Relaxed structures: Fm-3m Au(100) on Pm-3m MgAg(100)

5 cells of Au(100) on 4 of MgAg(100), with [031] along [010]; the film is strained by +1.1% and +1.1% in the plane and −1.9% along its normal. The learned potential PET-MAD placed the film on the substrate, for up to three pairs of terminations. DFT then relaxed up to 6 Å on each side of the interface, with the rest of the substrate held and the rest of the film rigid, and the same atoms of each slab alone.

The interface (Ag16Au30Mg16), relaxed in r2SCAN+rVV10:
62
Lattice="6.5716 0 0 0 6.5716 0 0 0 38.4" pbc="T T F"
Ag 1.641 1.643 7.37
Ag 4.927 1.643 7.37
Ag 1.641 4.929 7.37
Ag 4.927 4.929 7.37
Mg 3.284 3.285 8.916
Mg 6.57 3.285 8.916
Mg 3.284 6.571 8.916
Mg 6.57 6.571 8.916
Ag 1.641 1.644 10.58
Ag 4.927 1.644 10.58
Ag 1.641 4.93 10.58
Ag 4.927 4.93 10.58
Mg 0 0 12.196
Mg 3.286 0 12.196
Mg 0 3.286 12.196
Mg 3.286 3.286 12.196
Ag 1.643 1.643 13.839
Ag 4.929 1.643 13.839
Ag 1.643 4.929 13.839
Ag 4.929 4.929 13.839
Mg 0 0.011 15.504
Mg 0.004 3.281 15.506
Mg 3.288 3.282 15.507
Mg 3.277 6.565 15.505
Ag 4.918 1.638 16.968
Ag 1.631 4.922 16.967
Ag 1.652 1.634 17.246
Ag 4.943 4.943 17.205
Mg 3.643 0.427 19.003
Mg 6.241 2.869 18.965
Mg 2.889 3.621 18.966
Mg 0.447 6.218 19.002
Au 1.641 1.646 20.53
Au 5.513 0.326 21.026
Au 4.354 2.883 21
Au 0.354 4.325 21.022
Au 2.912 5.483 21.005
Au 3.54 0.945 22.995
Au 6.308 2.278 22.999
Au 2.308 3.512 22.99
Au 4.915 4.891 23.026
Au 0.976 6.281 23.003
Au 5.555 0.304 24.998
Au 1.638 1.613 25.041
Au 4.291 2.911 24.999
Au 0.333 4.264 24.997
Au 2.94 5.527 24.999
Au 3.608 0.951 27.014
Au 6.237 2.266 27.014
Au 2.294 3.58 27.014
Au 4.922 4.894 27.014
Au 0.979 6.209 27.014
Au 5.576 0.289 29.042
Au 1.633 1.603 29.042
Au 4.262 2.917 29.042
Au 0.319 4.232 29.042
Au 2.947 5.546 29.042
Au 3.605 0.947 31.034
Au 6.234 2.261 31.034
Au 2.291 3.576 31.034
Au 4.919 4.89 31.034
Au 0.976 6.204 31.034

The strained slab of Fm-3m Au(100) alone (Au30), relaxed in r2SCAN+rVV10:
30
Lattice="6.5716 0 0 0 6.5716 0 0 0 24" pbc="T T F"
Au 5.581 0.296 7.01
Au 1.637 1.611 7.01
Au 4.264 2.924 7.01
Au 0.322 4.239 7.01
Au 2.951 5.553 7.011
Au 3.608 0.952 8.984
Au 6.235 2.267 8.984
Au 2.293 3.581 8.985
Au 4.921 4.895 8.985
Au 0.979 6.209 8.985
Au 5.579 0.293 10.999
Au 1.635 1.608 10.999
Au 4.264 2.922 10.999
Au 0.321 4.236 10.999
Au 2.95 5.551 10.999
Au 3.607 0.949 13.008
Au 6.236 2.263 13.008
Au 2.293 3.578 13.008
Au 4.922 4.892 13.008
Au 0.979 6.206 13.008
Au 5.575 0.286 15.036
Au 1.632 1.601 15.036
Au 4.261 2.915 15.036
Au 0.318 4.229 15.036
Au 2.946 5.543 15.036
Au 3.604 0.944 17.027
Au 6.233 2.259 17.027
Au 2.29 3.573 17.027
Au 4.918 4.887 17.027
Au 0.976 6.202 17.027

The interface (Ag16Au30Mg16), relaxed in r2SCAN+rVV10:
62
Lattice="6.5716 0 0 0 6.5716 0 0 0 38.4" pbc="T T F"
Mg -0.001 0 7.453
Mg 3.285 0 7.453
Mg -0.001 3.285 7.453
Mg 3.285 3.285 7.453
Ag 1.643 1.644 8.999
Ag 4.929 1.644 8.999
Ag 1.643 4.93 8.999
Ag 4.929 4.93 8.999
Mg 0 0 10.667
Mg 3.286 0 10.667
Mg 0 3.285 10.667
Mg 3.286 3.285 10.667
Ag 1.643 1.643 12.266
Ag 4.929 1.643 12.266
Ag 1.643 4.929 12.266
Ag 4.929 4.929 12.266
Mg 0 0 13.909
Mg 3.286 0 13.909
Mg 0 3.286 13.909
Mg 3.286 3.286 13.909
Ag 1.564 1.708 15.589
Ag 4.995 1.721 15.601
Ag 1.584 4.848 15.602
Ag 5.007 4.869 15.611
Mg 3.28 0.014 16.988
Mg 0.012 0.007 17.19
Mg 3.282 3.276 17.191
Mg 0.012 3.276 17.554
Ag 4.891 5.219 18.734
Ag 1.68 1.329 18.813
Ag 4.631 1.605 18.777
Ag 1.949 4.971 18.764
Au 3.319 0 20.77
Au 6.179 1.398 20.915
Au 1.984 2.959 20.886
Au 4.61 3.752 20.914
Au 0.399 5.344 20.879
Au 1.402 0.695 22.896
Au 3.938 1.957 22.897
Au 2.663 4.715 22.916
Au 5.218 5.993 22.914
Au 0.027 3.361 22.952
Au 5.959 1.372 24.909
Au 2.001 2.706 24.913
Au 4.615 3.976 24.914
Au 0.657 5.329 24.918
Au 3.308 0.059 24.954
Au 1.336 0.717 26.933
Au 3.965 2.031 26.933
Au 0.022 3.345 26.933
Au 2.65 4.66 26.933
Au 5.279 5.974 26.933
Au 3.304 0.054 28.961
Au 5.933 1.368 28.961
Au 1.99 2.683 28.961
Au 4.618 3.997 28.961
Au 0.675 5.311 28.961
Au 1.333 0.712 30.953
Au 3.962 2.026 30.953
Au 0.019 3.341 30.953
Au 2.647 4.655 30.953
Au 5.276 5.969 30.953
